Relaxed structures from a DFT study of the gas-phase protolysis Ni(CH2CHCH2)Cp + HCOOH → Ni(HCOO)Cp + CH3CHCH2

They can include metastable forms and fragments. Learned potentials proposed many of the starting structures.

The products' complex (9 C, 12 H, 1 Ni and 2 O atoms, singlet), relaxed in ωB97X-D3(BJ):
24
pbc="F F F"
Ni -0.057 0.01 -0.432
C -2.009 0.3 0.049
H -2.493 -0.67 -0.093
H -2.355 1.125 -0.579
C -1.247 0.539 1.179
H -0.957 1.576 1.387
C -1.093 -0.415 2.332
H -1.469 -1.414 2.074
H -1.669 -0.032 3.191
C 1.981 0.221 -1.005
H 2.744 -0.474 -0.66
C 1.156 0.048 -2.196
H 1.222 -0.796 -2.883
C 0.263 1.119 -2.277
H -0.508 1.272 -3.032
C 0.445 1.897 -1.079
H -0.127 2.788 -0.815
C 1.592 1.403 -0.367
H 1.994 1.799 0.564
O -0.197 -1.842 -0.206
C 0.689 -2.448 0.523
H 0.519 -3.551 0.546
O 1.615 -1.947 1.141
H -0.041 -0.508 2.637
